Relaxed structures from a DFT study of the reaction Ge2H6(g) → GeH3* + GeH3* (dissociative adsorption; GeH3 goes to the Si atom and GeH3 to the As atom) at the two atoms of one dimer (bare Si and bare As) on otherwise H-covered Si(001)-2×1

They can include metastable forms and reference structures, such as a clean host or a free molecule. Learned potentials proposed many of the starting structures, and made any amorphous part.

A slab (AsH46Si111, net moment 1 μB), relaxed in r2SCAN+rVV10 with the first 64 atoms held:
158
Lattice="15.3748 0 0 0 15.3748 0 0 0 27.5" pbc="T T F"
H 1.922 0.789 6
H 5.766 0.789 6
H 9.609 0.789 6
H 13.453 0.789 6
H 1.922 3.055 6
H 5.766 3.055 6
H 9.609 3.055 6
H 13.453 3.055 6
H 1.922 4.633 6
H 5.766 4.633 6
H 9.609 4.633 6
H 13.453 4.633 6
H 1.922 6.899 6
H 5.766 6.899 6
H 9.609 6.899 6
H 13.453 6.899 6
H 1.922 8.476 6
H 5.766 8.476 6
H 9.609 8.476 6
H 13.453 8.476 6
H 1.922 10.742 6
H 5.766 10.742 6
H 9.609 10.742 6
H 13.453 10.742 6
H 1.922 12.32 6
H 5.766 12.32 6
H 9.609 12.32 6
H 13.453 12.32 6
H 1.922 14.586 6
H 5.766 14.586 6
H 9.609 14.586 6
H 13.453 14.586 6
Si 1.922 1.922 6.968
Si 5.766 1.922 6.968
Si 9.609 1.922 6.968
Si 13.453 1.922 6.968
Si 1.922 5.766 6.968
Si 5.766 5.766 6.968
Si 9.609 5.766 6.968
Si 13.453 5.766 6.968
Si 1.922 9.609 6.968
Si 5.766 9.609 6.968
Si 9.609 9.609 6.968
Si 13.453 9.609 6.968
Si 1.922 13.453 6.968
Si 5.766 13.453 6.968
Si 9.609 13.453 6.968
Si 13.453 13.453 6.968
Si 0 1.922 8.327
Si 3.844 1.922 8.327
Si 7.687 1.922 8.327
Si 11.531 1.922 8.327
Si 0 5.766 8.327
Si 3.844 5.766 8.327
Si 7.687 5.766 8.327
Si 11.531 5.766 8.327
Si 0 9.609 8.327
Si 3.844 9.609 8.327
Si 7.687 9.609 8.327
Si 11.531 9.609 8.327
Si 0 13.453 8.327
Si 3.844 13.453 8.327
Si 7.687 13.453 8.327
Si 11.531 13.453 8.327
Si 3.878 0 9.685
Si 7.657 0 9.685
Si 11.565 0 9.684
Si 15.343 0 9.684
Si 3.877 3.844 9.686
Si 7.653 3.843 9.683
Si 11.566 3.843 9.682
Si 15.34 3.845 9.687
Si 3.875 7.687 9.685
Si 7.649 7.687 9.679
Si 11.563 7.687 9.683
Si 15.343 7.687 9.682
Si 3.877 11.53 9.686
Si 7.653 11.532 9.683
Si 11.566 11.531 9.682
Si 15.34 11.53 9.687
Si 9.602 7.687 10.948
Si 1.923 0 10.958
Si 9.612 0 10.96
Si 1.921 3.845 10.959
Si 9.611 3.835 10.951
Si 1.921 7.687 10.96
Si 1.921 11.53 10.959
Si 9.611 11.539 10.951
Si 5.768 0 11.127
Si 13.454 0 11.126
Si 5.768 3.844 11.129
Si 13.449 3.848 11.132
Si 5.766 7.687 11.125
Si 13.455 7.687 11.122
Si 5.767 11.531 11.129
Si 13.449 11.526 11.132
Si 1.923 1.922 12.274
Si 9.613 1.921 12.275
Si 1.92 5.766 12.276
Si 9.605 5.765 12.255
Si 1.92 9.609 12.276
Si 9.605 9.61 12.255
Si 1.923 13.453 12.274
Si 9.613 13.453 12.275
Si 5.769 1.922 12.531
Si 13.454 1.922 12.528
Si 5.766 5.77 12.53
Si 13.447 5.777 12.536
Si 5.766 9.605 12.53
Si 13.447 9.598 12.535
Si 5.769 13.453 12.531
Si 13.454 13.452 12.528
Si 0.111 1.922 13.767
Si 3.736 1.922 13.768
Si 7.802 1.921 13.769
Si 11.425 1.931 13.769
Si 0.107 5.768 13.772
Si 3.734 5.766 13.77
Si 7.806 5.754 13.761
Si 11.396 5.806 13.751
Si 0.107 9.607 13.772
Si 3.734 9.608 13.77
Si 7.806 9.621 13.761
Si 11.396 9.569 13.751
Si 11.426 13.444 13.769
Si 0.111 13.453 13.767
Si 3.736 13.453 13.768
Si 7.802 13.453 13.769
Si 8.502 7.687 14.894
Si 0.718 0 14.987
Si 3.127 0 14.988
Si 8.411 0 14.988
Si 10.819 0 14.987
Si 0.717 3.844 14.988
Si 3.126 3.844 14.988
Si 8.417 3.84 14.99
Si 10.825 3.869 14.981
Si 0.719 7.687 14.993
Si 3.127 7.687 14.991
Si 0.717 11.531 14.988
Si 3.126 11.531 14.988
Si 8.417 11.534 14.99
Si 10.825 11.506 14.981
As 10.929 7.687 15.195
H 0.183 0 16.381
H 3.662 0 16.381
H 7.876 0 16.382
H 11.353 0 16.381
H 0.183 3.841 16.382
H 3.66 3.844 16.382
H 7.878 3.85 16.381
H 11.364 3.874 16.373
H 0.184 7.687 16.387
H 3.666 7.688 16.384
H 0.183 11.533 16.382
H 3.66 11.531 16.382
H 7.878 11.525 16.381
H 11.363 11.502 16.373

A slab (AsGe2H52Si111, net moment 1 μB), relaxed in r2SCAN+rVV10 with the first 64 atoms held:
166
Lattice="15.3748 0 0 0 15.3748 0 0 0 27.5" pbc="T T F"
H 1.922 0.789 6
H 5.766 0.789 6
H 9.609 0.789 6
H 13.453 0.789 6
H 1.922 3.055 6
H 5.766 3.055 6
H 9.609 3.055 6
H 13.453 3.055 6
H 1.922 4.633 6
H 5.766 4.633 6
H 9.609 4.633 6
H 13.453 4.633 6
H 1.922 6.899 6
H 5.766 6.899 6
H 9.609 6.899 6
H 13.453 6.899 6
H 1.922 8.476 6
H 5.766 8.476 6
H 9.609 8.476 6
H 13.453 8.476 6
H 1.922 10.742 6
H 5.766 10.742 6
H 9.609 10.742 6
H 13.453 10.742 6
H 1.922 12.32 6
H 5.766 12.32 6
H 9.609 12.32 6
H 13.453 12.32 6
H 1.922 14.586 6
H 5.766 14.586 6
H 9.609 14.586 6
H 13.453 14.586 6
Si 1.922 1.922 6.968
Si 5.766 1.922 6.968
Si 9.609 1.922 6.968
Si 13.453 1.922 6.968
Si 1.922 5.766 6.968
Si 5.766 5.766 6.968
Si 9.609 5.766 6.968
Si 13.453 5.766 6.968
Si 1.922 9.609 6.968
Si 5.766 9.609 6.968
Si 9.609 9.609 6.968
Si 13.453 9.609 6.968
Si 1.922 13.453 6.968
Si 5.766 13.453 6.968
Si 9.609 13.453 6.968
Si 13.453 13.453 6.968
Si 0 1.922 8.327
Si 3.844 1.922 8.327
Si 7.687 1.922 8.327
Si 11.531 1.922 8.327
Si 0 5.766 8.327
Si 3.844 5.766 8.327
Si 7.687 5.766 8.327
Si 11.531 5.766 8.327
Si 0 9.609 8.327
Si 3.844 9.609 8.327
Si 7.687 9.609 8.327
Si 11.531 9.609 8.327
Si 0 13.453 8.327
Si 3.844 13.453 8.327
Si 7.687 13.453 8.327
Si 11.531 13.453 8.327
Si 3.879 0 9.685
Si 7.656 0 9.685
Si 11.567 0 9.682
Si 15.345 0 9.683
Si 3.878 3.845 9.686
Si 7.652 3.843 9.684
Si 11.566 3.843 9.681
Si 15.34 3.845 9.686
Si 3.876 7.687 9.686
Si 7.648 7.687 9.68
Si 11.562 7.687 9.682
Si 15.344 7.687 9.682
Si 3.878 11.53 9.686
Si 7.652 11.532 9.684
Si 11.566 11.532 9.68
Si 15.341 11.53 9.686
Si 9.601 7.686 10.948
Si 1.924 0 10.959
Si 9.614 -0.001 10.956
Si 1.922 3.844 10.959
Si 9.611 3.835 10.95
Si 1.922 7.688 10.962
Si 1.922 11.53 10.96
Si 9.611 11.539 10.95
Si 5.767 0 11.129
Si 13.455 0 11.123
Si 5.767 3.847 11.133
Si 13.448 3.846 11.128
Si 5.765 7.687 11.13
Si 13.455 7.687 11.119
Si 5.767 11.528 11.133
Si 13.448 11.528 11.128
Si 1.924 1.922 12.275
Si 9.615 1.92 12.271
Si 1.92 5.765 12.278
Si 9.602 5.763 12.256
Si 1.921 9.609 12.278
Si 9.605 9.61 12.254
Si 1.924 13.453 12.275
Si 9.615 13.454 12.272
Si 5.768 1.923 12.532
Si 13.455 1.921 12.524
Si 5.766 5.772 12.54
Si 13.444 5.774 12.528
Si 5.765 9.603 12.539
Si 13.445 9.601 12.528
Si 5.768 13.452 12.532
Si 13.455 13.453 12.524
Si 11.398 5.803 13.745
Si 11.398 9.572 13.745
Si 0.11 1.921 13.765
Si 3.735 1.923 13.772
Si 7.805 1.92 13.764
Si 11.428 1.929 13.765
Si 0.1 5.763 13.764
Si 3.73 5.766 13.78
Si 7.809 5.754 13.77
Si 0.1 9.611 13.764
Si 3.731 9.608 13.782
Si 7.81 9.623 13.766
Si 11.428 13.446 13.765
Si 0.11 13.453 13.766
Si 3.735 13.452 13.771
Si 7.805 13.455 13.765
Si 8.525 7.691 14.888
Si 0.717 0 14.986
Si 3.125 0 14.989
Si 8.413 0.001 14.985
Si 10.821 0 14.985
Si 0.711 3.843 14.987
Si 3.12 3.843 14.993
Si 8.424 3.834 14.988
Si 10.83 3.866 14.978
Si 0.692 7.687 14.981
Si 3.093 7.686 14.987
Si 0.711 11.531 14.987
Si 3.119 11.533 14.994
Si 8.426 11.54 14.987
Si 10.832 11.509 14.977
As 10.945 7.688 15.191
H 5.841 9.451 16.13
H 5.818 5.949 16.161
H 0.179 0 16.379
H 3.659 0 16.384
H 7.877 0.001 16.379
H 11.356 0.001 16.379
H 0.173 3.841 16.38
H 3.65 3.843 16.389
H 7.891 3.818 16.381
H 11.37 3.871 16.37
H 0.16 7.687 16.375
H 3.581 7.682 16.398
H 0.173 11.532 16.38
H 3.647 11.537 16.391
H 7.894 11.548 16.38
H 11.371 11.503 16.369
Ge 6.157 6.508 17.543
Ge 6.053 8.912 17.544
H 7.556 6.028 17.917
H 7.347 9.504 18.093
H 4.886 9.396 18.403
H 5.155 5.929 18.54

A slab (AsGe2H52Si111, net moment 1 μB), relaxed in r2SCAN+rVV10 with the first 64 atoms held:
166
Lattice="15.3748 0 0 0 15.3748 0 0 0 27.5" pbc="T T F"
H 1.922 0.789 6
H 5.766 0.789 6
H 9.609 0.789 6
H 13.453 0.789 6
H 1.922 3.055 6
H 5.766 3.055 6
H 9.609 3.055 6
H 13.453 3.055 6
H 1.922 4.633 6
H 5.766 4.633 6
H 9.609 4.633 6
H 13.453 4.633 6
H 1.922 6.899 6
H 5.766 6.899 6
H 9.609 6.899 6
H 13.453 6.899 6
H 1.922 8.476 6
H 5.766 8.476 6
H 9.609 8.476 6
H 13.453 8.476 6
H 1.922 10.742 6
H 5.766 10.742 6
H 9.609 10.742 6
H 13.453 10.742 6
H 1.922 12.32 6
H 5.766 12.32 6
H 9.609 12.32 6
H 13.453 12.32 6
H 1.922 14.586 6
H 5.766 14.586 6
H 9.609 14.586 6
H 13.453 14.586 6
Si 1.922 1.922 6.968
Si 5.766 1.922 6.968
Si 9.609 1.922 6.968
Si 13.453 1.922 6.968
Si 1.922 5.766 6.968
Si 5.766 5.766 6.968
Si 9.609 5.766 6.968
Si 13.453 5.766 6.968
Si 1.922 9.609 6.968
Si 5.766 9.609 6.968
Si 9.609 9.609 6.968
Si 13.453 9.609 6.968
Si 1.922 13.453 6.968
Si 5.766 13.453 6.968
Si 9.609 13.453 6.968
Si 13.453 13.453 6.968
Si 0 1.922 8.327
Si 3.844 1.922 8.327
Si 7.687 1.922 8.327
Si 11.531 1.922 8.327
Si 0 5.766 8.327
Si 3.844 5.766 8.327
Si 7.687 5.766 8.327
Si 11.531 5.766 8.327
Si 0 9.609 8.327
Si 3.844 9.609 8.327
Si 7.687 9.609 8.327
Si 11.531 9.609 8.327
Si 0 13.453 8.327
Si 3.844 13.453 8.327
Si 7.687 13.453 8.327
Si 11.531 13.453 8.327
Si 3.878 0 9.685
Si 7.656 0 9.686
Si 11.565 0 9.684
Si 15.343 0 9.684
Si 3.878 3.845 9.686
Si 7.652 3.843 9.684
Si 11.566 3.842 9.68
Si 15.341 3.845 9.686
Si 3.875 7.687 9.686
Si 7.649 7.687 9.68
Si 11.563 7.687 9.683
Si 15.344 7.687 9.683
Si 3.877 11.53 9.686
Si 7.652 11.532 9.683
Si 11.566 11.532 9.68
Si 15.341 11.53 9.686
Si 9.611 3.834 10.95
Si 9.602 7.686 10.948
Si 9.61 11.541 10.949
Si 1.923 0 10.959
Si 9.612 -0.001 10.96
Si 1.922 3.845 10.96
Si 1.922 7.687 10.962
Si 1.922 11.53 10.959
Si 5.767 0 11.129
Si 13.454 0 11.126
Si 5.767 3.847 11.133
Si 13.449 3.846 11.128
Si 5.765 7.687 11.128
Si 13.455 7.687 11.12
Si 5.766 11.529 11.132
Si 13.449 11.53 11.127
Si 1.924 1.923 12.275
Si 9.614 1.921 12.274
Si 1.923 5.765 12.279
Si 9.606 5.762 12.254
Si 1.921 9.61 12.277
Si 9.605 9.612 12.251
Si 1.923 13.453 12.275
Si 9.612 13.452 12.276
Si 5.768 1.923 12.531
Si 13.454 1.923 12.527
Si 5.766 5.773 12.538
Si 13.446 5.772 12.529
Si 5.764 9.603 12.535
Si 13.447 9.603 12.525
Si 5.768 13.452 12.533
Si 13.454 13.453 12.527
Si 11.399 5.802 13.747
Si 11.4 9.574 13.741
Si 0.11 1.923 13.767
Si 3.735 1.924 13.771
Si 7.802 1.922 13.767
Si 11.425 1.933 13.77
Si 0.102 5.764 13.765
Si 3.733 5.769 13.782
Si 7.81 5.754 13.764
Si 0.101 9.612 13.764
Si 3.731 9.607 13.778
Si 7.808 9.622 13.76
Si 11.425 13.444 13.769
Si 0.11 13.453 13.767
Si 3.735 13.453 13.77
Si 7.802 13.452 13.772
Si 8.528 7.69 14.877
Si 0.717 0 14.987
Si 3.125 0 14.989
Si 8.411 0.001 14.988
Si 10.819 0.001 14.987
Si 0.714 3.844 14.989
Si 3.123 3.844 14.994
Si 8.416 3.838 14.992
Si 10.825 3.869 14.985
Si 0.696 7.688 14.981
Si 3.098 7.689 14.992
Si 0.713 11.531 14.987
Si 3.122 11.532 14.992
Si 8.419 11.532 14.993
Si 10.828 11.505 14.98
As 10.95 7.692 15.184
H 0.181 0 16.38
H 3.659 0 16.383
H 7.876 0.003 16.382
H 11.353 0.001 16.381
H 0.177 3.843 16.381
H 3.655 3.841 16.39
H 7.867 3.829 16.38
H 11.366 3.873 16.377
H 5.951 6.07 16.438
H 0.162 7.688 16.375
H 3.585 7.694 16.401
H 0.177 11.531 16.38
H 3.655 11.533 16.387
H 7.882 11.519 16.385
H 11.369 11.496 16.371
H 6.089 8.484 16.958
Ge 6.265 7.083 17.539
H 9.303 5.817 17.551
Ge 8.494 6.789 18.403
H 9.228 8.125 18.435
H 5.23 6.898 18.652
H 8.427 6.234 19.826

A slab (AsGe2H52Si111, net moment 1 μB), relaxed in r2SCAN+rVV10 with the first 64 atoms held:
166
Lattice="15.3748 0 0 0 15.3748 0 0 0 27.5" pbc="T T F"
H 1.922 0.789 6
H 5.766 0.789 6
H 9.609 0.789 6
H 13.453 0.789 6
H 1.922 3.055 6
H 5.766 3.055 6
H 9.609 3.055 6
H 13.453 3.055 6
H 1.922 4.633 6
H 5.766 4.633 6
H 9.609 4.633 6
H 13.453 4.633 6
H 1.922 6.899 6
H 5.766 6.899 6
H 9.609 6.899 6
H 13.453 6.899 6
H 1.922 8.476 6
H 5.766 8.476 6
H 9.609 8.476 6
H 13.453 8.476 6
H 1.922 10.742 6
H 5.766 10.742 6
H 9.609 10.742 6
H 13.453 10.742 6
H 1.922 12.32 6
H 5.766 12.32 6
H 9.609 12.32 6
H 13.453 12.32 6
H 1.922 14.586 6
H 5.766 14.586 6
H 9.609 14.586 6
H 13.453 14.586 6
Si 1.922 1.922 6.968
Si 5.766 1.922 6.968
Si 9.609 1.922 6.968
Si 13.453 1.922 6.968
Si 1.922 5.766 6.968
Si 5.766 5.766 6.968
Si 9.609 5.766 6.968
Si 13.453 5.766 6.968
Si 1.922 9.609 6.968
Si 5.766 9.609 6.968
Si 9.609 9.609 6.968
Si 13.453 9.609 6.968
Si 1.922 13.453 6.968
Si 5.766 13.453 6.968
Si 9.609 13.453 6.968
Si 13.453 13.453 6.968
Si 0 1.922 8.327
Si 3.844 1.922 8.327
Si 7.687 1.922 8.327
Si 11.531 1.922 8.327
Si 0 5.766 8.327
Si 3.844 5.766 8.327
Si 7.687 5.766 8.327
Si 11.531 5.766 8.327
Si 0 9.609 8.327
Si 3.844 9.609 8.327
Si 7.687 9.609 8.327
Si 11.531 9.609 8.327
Si 0 13.453 8.327
Si 3.844 13.453 8.327
Si 7.687 13.453 8.327
Si 11.531 13.453 8.327
Si 3.878 0 9.684
Si 7.656 0 9.685
Si 11.566 -0.001 9.683
Si 15.343 0 9.684
Si 3.878 3.845 9.686
Si 7.653 3.843 9.684
Si 11.566 3.843 9.681
Si 15.341 3.845 9.687
Si 3.876 7.687 9.686
Si 7.649 7.687 9.68
Si 11.562 7.687 9.683
Si 15.344 7.687 9.683
Si 3.877 11.53 9.686
Si 7.653 11.532 9.683
Si 11.566 11.532 9.681
Si 15.34 11.53 9.686
Si 9.602 7.685 10.949
Si 9.611 11.539 10.95
Si 1.923 0 10.959
Si 1.923 3.846 10.961
Si 9.612 3.836 10.951
Si 1.922 7.686 10.961
Si 1.922 11.531 10.959
Si 9.613 15.372 10.958
Si 5.767 -0.001 11.127
Si 13.454 0 11.125
Si 5.767 3.847 11.132
Si 13.449 3.847 11.13
Si 5.766 7.686 11.129
Si 13.455 7.687 11.121
Si 5.767 11.529 11.131
Si 13.449 11.529 11.129
Si 1.924 1.923 12.275
Si 9.616 1.92 12.27
Si 1.924 5.766 12.281
Si 9.604 5.763 12.258
Si 1.92 9.609 12.276
Si 9.604 9.611 12.252
Si 1.924 13.453 12.274
Si 9.613 13.452 12.275
Si 5.767 1.922 12.529
Si 13.455 1.922 12.526
Si 5.767 5.771 12.54
Si 13.445 5.774 12.532
Si 5.766 9.603 12.533
Si 13.446 9.601 12.529
Si 5.768 13.452 12.531
Si 13.454 13.453 12.527
Si 11.397 9.572 13.744
Si 0.11 1.922 13.766
Si 3.735 1.924 13.771
Si 7.803 1.918 13.759
Si 11.427 1.931 13.767
Si 0.104 5.766 13.768
Si 3.734 5.769 13.784
Si 7.808 5.756 13.771
Si 11.397 5.804 13.751
Si 0.103 9.61 13.766
Si 3.732 9.608 13.774
Si 7.807 9.62 13.76
Si 11.426 13.444 13.769
Si 0.11 13.453 13.767
Si 3.735 13.453 13.77
Si 7.802 13.452 13.771
Si 8.515 7.691 14.895
Si 0.718 0.001 14.987
Si 3.126 0.001 14.988
Si 8.411 0.001 14.985
Si 10.819 0.001 14.986
Si 0.714 3.844 14.988
Si 3.123 3.843 14.995
Si 8.419 3.831 14.983
Si 10.826 3.866 14.983
Si 0.703 7.689 14.986
Si 3.108 7.691 14.994
Si 0.715 11.531 14.987
Si 3.124 11.531 14.99
Si 8.418 11.532 14.99
Si 10.826 11.506 14.979
As 10.941 7.692 15.189
H 5.868 5.839 16.33
H 0.182 0.001 16.38
H 3.66 0.001 16.382
H 7.875 0.007 16.379
H 11.352 0.002 16.38
H 0.177 3.842 16.381
H 3.651 3.836 16.392
H 7.869 3.802 16.37
H 11.363 3.866 16.376
H 0.164 7.691 16.378
H 3.615 7.704 16.397
H 0.179 11.531 16.381
H 3.657 11.531 16.384
H 7.88 11.522 16.383
H 11.366 11.498 16.371
H 6.148 8.067 17.37
H 9.414 5.907 17.501
Ge 6.184 6.565 17.637
Ge 8.305 5.891 18.547
H 5.079 6.228 18.638
H 8.2 4.479 19.115
H 8.695 6.845 19.674
